Relaxed point defects in Zr4GaC3 (P63/mmc)

Each is one defect in a periodic cell, named by the atoms that it adds and removes. Nearby atoms may have rearranged, and its site needn't be the most stable one. Unless it was free, the lattice is the bulk crystal's, which may come from another functional.

One Ga vacancy (C42Ga13Zr56), relaxed in r2SCAN:
111
Lattice="-8.3695 -2.8993 0 6.6956 -5.7986 0 0 0 24.8342" pbc="T T T"
C -1.668 -8.682 0.022
C -3.342 -5.786 0.022
C 0.003 -5.784 0.022
C 3.352 -5.783 0.019
C -5.018 -2.886 0.02
C -1.668 -2.886 0.019
C 1.679 -2.885 0.023
Zr 1.68 -6.752 1.331
Zr -3.343 -3.85 1.331
Zr 0 -3.857 1.322
Zr 3.359 -3.853 1.322
Zr -6.693 -3.845 1.322
Zr -1.671 -0.953 1.331
Zr -1.669 -6.751 1.35
C -0.007 -7.714 2.83
C -4.994 -4.825 2.797
C -1.667 -4.83 2.83
C 1.661 -4.835 2.796
C 5.035 -4.81 2.829
C -3.343 -1.919 2.794
C -0.001 -1.896 2.797
Zr 1.679 -2.886 3.919
Zr -3.372 -5.768 3.983
Zr 0.033 -5.768 3.983
Zr 3.364 -5.783 3.965
Zr -5.025 -2.876 3.966
Zr -1.673 -2.896 3.965
Zr 0.005 -0.019 3.983
Ga 1.812 -6.76 6.209
Ga -6.666 -4.005 6.209
Ga 0.127 -3.755 6.209
Ga 3.207 -3.8 6.209
Ga -3.4 -3.733 6.209
Ga -1.747 -1.06 6.209
Zr -3.372 -5.768 8.434
Zr 0.033 -5.768 8.434
Zr 0.005 -0.019 8.434
Zr 3.364 -5.783 8.453
Zr -5.025 -2.876 8.452
Zr -1.673 -2.896 8.452
Zr 1.679 -2.886 8.498
C -0.007 -7.714 9.587
C -4.994 -4.825 9.62
C -1.667 -4.83 9.587
C 1.661 -4.835 9.621
C 5.035 -4.81 9.588
C -3.343 -1.919 9.623
C -0.001 -1.896 9.62
Zr -1.669 -6.751 11.067
Zr 1.68 -6.752 11.086
Zr -3.343 -3.85 11.086
Zr 0 -3.857 11.095
Zr 3.359 -3.853 11.095
Zr -6.693 -3.845 11.095
Zr -1.671 -0.953 11.086
C -1.668 -8.682 12.395
C -3.342 -5.786 12.396
C 0.003 -5.784 12.396
C 3.352 -5.783 12.398
C -5.018 -2.886 12.398
C -1.668 -2.886 12.398
C 1.679 -2.885 12.395
Zr 0.005 -7.715 13.71
Zr -5.016 -4.818 13.714
Zr -1.671 -4.819 13.71
Zr 1.678 -4.819 13.714
Zr 5.028 -4.82 13.71
Zr -3.343 -1.919 13.714
Zr 0.004 -1.918 13.714
C -1.669 -6.751 15.181
C 1.679 -6.751 15.183
C -6.691 -3.852 15.183
C -3.343 -3.851 15.183
C 0.005 -3.852 15.184
C 3.352 -3.851 15.183
C -1.67 -0.953 15.183
Zr -1.669 -8.683 16.347
Zr -3.343 -5.785 16.347
Zr 0.004 -5.785 16.347
Zr -5.018 -2.885 16.349
Zr 1.679 -2.885 16.348
Zr 3.353 -5.784 16.35
Zr -1.669 -2.886 16.35
Ga -0.008 -7.72 18.626
Ga -5.016 -4.821 18.626
Ga -1.662 -4.83 18.626
Ga 1.673 -4.817 18.626
Ga 5.034 -4.806 18.626
Ga -3.346 -1.92 18.626
Ga 0.01 -1.913 18.626
Zr -1.669 -8.683 20.905
Zr -3.343 -5.785 20.905
Zr 0.004 -5.785 20.904
Zr 3.353 -5.784 20.901
Zr -5.018 -2.885 20.902
Zr -1.669 -2.886 20.901
Zr 1.679 -2.885 20.903
C -1.669 -6.751 22.071
C 1.679 -6.751 22.068
C -6.691 -3.852 22.068
C -3.343 -3.851 22.068
C 0.005 -3.852 22.068
C 3.352 -3.851 22.068
C -1.67 -0.953 22.068
Zr 0.005 -7.715 23.541
Zr -5.016 -4.818 23.538
Zr -1.671 -4.819 23.541
Zr 1.678 -4.819 23.538
Zr 5.028 -4.82 23.541
Zr -3.343 -1.919 23.537
Zr 0.004 -1.918 23.538
